Relaxed structures: Fm-3m ThO2(111) on Fm-3m BaSe(100)

5 cells of ThO2(111) on 3 of BaSe(100), with [1-21] along [001]; the film is strained by +0.3% and −3.5% in the plane and +1.9% along its normal. The learned potential PET-MAD placed the film on the substrate, for up to three pairs of terminations. DFT then relaxed up to 6 Å on each side of the interface, with the rest of the substrate held and the rest of the film rigid, and the same atoms of each slab alone.

The interface (18 Ba, 60 O, 18 Se and 30 Th atoms), relaxed in r2SCAN+rVV10:
126
Lattice="4.6734 4.6734 0 -9.3468 4.6734 0 0 0 50.4" pbc="T T F"
Se 0.002 0.005 6.605
Ba -2.334 2.341 6.627
Ba 2.339 2.341 6.627
Se -4.672 4.679 6.605
Se 0.002 4.679 6.605
Ba -2.334 7.014 6.627
Ba 0.003 0.005 9.857
Se -2.335 2.343 9.862
Se 2.338 2.343 9.862
Ba -4.67 4.679 9.857
Ba 0.003 4.679 9.857
Se -2.335 7.017 9.862
Se 0 0 13.178
Ba -2.337 2.337 13.178
Ba 2.337 2.337 13.178
Se -4.673 4.673 13.178
Se 0 4.673 13.178
Ba -2.337 7.01 13.178
Ba 0 0 16.482
Se -2.337 2.337 16.482
Se 2.337 2.337 16.482
Ba -4.673 4.673 16.482
Ba 0 4.673 16.482
Se -2.337 7.01 16.482
Se -4.679 9.338 19.733
Ba -2.341 2.329 19.788
Se -4.683 4.674 19.804
Se 0.003 4.66 19.804
Ba -7.018 6.999 19.783
Ba -2.341 7.003 19.788
Ba -4.683 9.332 22.997
Se -2.327 2.241 23.063
Ba 0.061 4.637 23.069
Ba -4.705 4.73 23.069
Se -7.063 6.953 23.127
Se -2.427 7.016 23.062
O -9.047 4.968 25.692
O 1.134 4.174 25.775
O -5.167 5.801 25.775
O -2.521 3.174 26.096
O -1.494 6.82 26.096
Th -7.47 6.545 26.475
Th -1.899 0.964 26.625
Th -3.703 7.442 26.625
Th -4.667 3.721 26.814
Th -0.946 4.674 26.814
O -5.943 8.072 27.376
O -0.233 2.445 27.465
O -6.896 4.434 27.465
O -3.146 5.338 27.618
O 0.67 6.196 27.618
O -4.726 3.71 29.138
O -0.957 4.615 29.138
O 2.823 5.561 29.062
O -7.486 6.529 29.084
O -3.781 7.491 29.062
Th -0.302 2.442 29.921
Th -6.899 4.366 29.921
Th -5.943 8.071 29.891
Th -3.142 5.293 29.971
Th 0.626 6.199 29.971
O -2.503 3.087 30.772
O 1.246 4.032 30.765
O -9.047 4.968 30.768
O -5.309 5.914 30.765
O -1.58 6.838 30.772
O -0.354 2.445 32.383
O -6.897 4.314 32.383
O -3.158 5.249 32.383
O 0.581 6.183 32.383
O -5.962 8.053 32.383
Th -2.523 3.079 33.219
Th 1.215 4.014 33.219
Th -9.066 4.948 33.219
Th -5.327 5.883 33.219
Th -1.588 6.818 33.219
O -4.693 3.714 34.053
O -0.954 4.649 34.053
O 2.784 5.583 34.053
O -7.497 6.518 34.053
O -3.759 7.453 34.053
O -2.535 3.068 35.672
O 1.204 4.002 35.672
O -9.078 4.937 35.672
O -5.339 5.872 35.672
O -1.6 6.806 35.672
Th -4.704 3.702 36.508
Th -0.965 4.637 36.508
Th 2.773 5.572 36.508
Th -7.508 6.506 36.508
Th -3.769 7.441 36.508
O -0.331 2.468 37.342
O -6.874 4.337 37.342
O -3.135 5.272 37.342
O 0.603 6.206 37.342
O -5.939 8.076 37.342
O -4.716 3.691 38.961
O -0.977 4.625 38.961
O 2.762 5.56 38.961
O -7.52 6.495 38.961
O -3.781 7.43 38.961
Th -0.347 2.45 39.808
Th -6.89 4.319 39.808
Th -3.151 5.254 39.808
Th 0.588 6.188 39.808
Th -5.955 8.058 39.808
O -2.518 3.082 40.651
O 1.22 4.017 40.651
O -9.061 4.952 40.651
O -5.322 5.886 40.651
O -1.584 6.821 40.651
O -0.376 2.422 42.168
O -6.918 4.291 42.168
O -3.18 5.226 42.168
O 0.559 6.16 42.168
O -5.984 8.03 42.168
Th -2.543 3.055 43.033
Th 1.196 3.99 43.033
Th -9.086 4.925 43.033
Th -5.347 5.859 43.033
Th -1.608 6.794 43.033
O -4.736 3.672 43.809
O -0.997 4.607 43.809
O 2.742 5.542 43.809
O -7.54 6.476 43.809
O -3.801 7.411 43.809

The strained slab of Fm-3m ThO2(111) alone (60 O and 30 Th atoms), relaxed in r2SCAN+rVV10:
90
Lattice="4.6734 4.6734 0 -9.3468 4.6734 0 0 0 32" pbc="T T F"
O -2.495 3.104 7.029
O 1.244 4.038 7.029
O -9.038 4.973 7.029
O -5.299 5.908 7.029
O -1.56 6.843 7.029
Th -4.684 3.718 7.824
Th -0.946 4.653 7.824
Th 2.793 5.588 7.824
Th -7.489 6.522 7.824
Th -3.75 7.457 7.824
O -0.316 2.479 8.669
O -6.859 4.348 8.669
O -3.12 5.282 8.669
O 0.618 6.217 8.669
O -5.924 8.087 8.669
O -4.708 3.694 10.229
O -0.969 4.629 10.229
O 2.77 5.564 10.229
O -7.512 6.498 10.229
O -3.773 7.433 10.229
Th -0.34 2.454 11.072
Th -6.883 4.323 11.072
Th -3.144 5.258 11.072
Th 0.594 6.193 11.072
Th -5.948 8.062 11.072
O -2.515 3.082 11.907
O 1.223 4.017 11.907
O -9.058 4.952 11.907
O -5.32 5.887 11.907
O -1.581 6.821 11.907
O -0.366 2.427 13.521
O -6.909 4.297 13.521
O -3.17 5.231 13.521
O 0.569 6.166 13.521
O -5.974 8.035 13.521
Th -2.535 3.062 14.357
Th 1.203 3.997 14.357
Th -9.078 4.931 14.357
Th -5.339 5.866 14.357
Th -1.601 6.801 14.357
O -4.705 3.697 15.191
O -0.967 4.631 15.191
O 2.772 5.566 15.191
O -7.509 6.501 15.191
O -3.771 7.435 15.191
O -2.547 3.05 16.809
O 1.192 3.985 16.809
O -9.09 4.92 16.809
O -5.351 5.855 16.809
O -1.612 6.789 16.809
Th -4.716 3.685 17.646
Th -0.977 4.62 17.646
Th 2.761 5.554 17.646
Th -7.52 6.489 17.646
Th -3.781 7.424 17.646
O -0.344 2.45 18.479
O -6.886 4.32 18.479
O -3.147 5.255 18.479
O 0.591 6.189 18.479
O -5.952 8.059 18.479
O -4.728 3.674 20.098
O -0.989 4.608 20.098
O 2.75 5.543 20.098
O -7.532 6.478 20.098
O -3.793 7.412 20.098
Th -0.359 2.432 20.946
Th -6.902 4.302 20.946
Th -3.163 5.236 20.946
Th 0.576 6.171 20.946
Th -5.967 8.04 20.946
O -2.53 3.065 21.788
O 1.208 4 21.788
O -9.073 4.934 21.788
O -5.335 5.869 21.788
O -1.596 6.804 21.788
O -0.388 2.405 23.305
O -6.931 4.274 23.305
O -3.192 5.209 23.305
O 0.547 6.143 23.305
O -5.996 8.013 23.305
Th -2.555 3.038 24.171
Th 1.184 3.973 24.171
Th -9.098 4.907 24.171
Th -5.359 5.842 24.171
Th -1.62 6.777 24.171
O -4.748 3.655 24.946
O -1.009 4.59 24.946
O 2.729 5.524 24.946
O -7.552 6.459 24.946
O -3.813 7.394 24.946
